Relaxed structures: Fm-3m SnTe(100) on Fm-3m NaI(100)

1 cell of SnTe(100) on 1 of NaI(100), with [01-1] along [011]; the film is strained by +0.7% and +0.7% in the plane and +0.1% along its normal. The learned potential PET-MAD placed the film on the substrate, for up to three pairs of terminations. DFT then relaxed up to 6 Å on each side of the interface, with the rest of the substrate held and the rest of the film rigid, and the same atoms of each slab alone.

The interface (6 I, 6 Na, 7 Sn and 7 Te atoms), relaxed in r2SCAN+rVV10:
26
Lattice="4.512 0 0 0 4.512 0 0 0 51.84" pbc="T T F"
I 0.006 4.511 6.797
Na 2.263 2.256 6.971
Na 0.012 0.005 10.007
I 2.259 2.257 10.073
I 0 0 13.23
Na 2.256 2.256 13.23
Na 0 0 16.421
I 2.256 2.256 16.421
Na 2.245 2.252 19.584
I 4.501 4.504 19.61
I 2.235 2.237 22.767
Na 4.491 4.494 22.809
Te 4.473 4.487 26.08
Sn 2.222 2.2 26.214
Sn 4.48 0.003 29.177
Te 2.22 2.259 29.236
Sn 2.214 2.236 32.407
Te 4.47 4.492 32.407
Te 2.214 2.236 35.579
Sn 4.47 4.492 35.579
Sn 2.214 2.236 38.752
Te 4.47 4.492 38.752
Te 2.196 2.224 41.986
Sn 4.462 4.495 42.053
Sn 2.214 2.261 44.968
Te 4.458 4.48 45.068

The strained slab of Fm-3m SnTe(100) alone (7 Sn and 7 Te atoms), relaxed in r2SCAN+rVV10:
14
Lattice="4.512 0 0 0 4.512 0 0 0 32" pbc="T T F"
Te 4.459 4.465 6.525
Sn 2.221 2.358 6.655
Sn 4.468 0.005 9.528
Te 2.205 2.203 9.612
Sn 2.218 2.245 12.83
Te 4.474 4.501 12.83
Te 2.218 2.245 16.002
Sn 4.474 4.501 16.002
Sn 2.218 2.245 19.174
Te 4.474 4.501 19.174
Te 2.199 2.233 22.409
Sn 4.466 4.504 22.476
Sn 2.218 2.27 25.39
Te 4.461 4.489 25.49
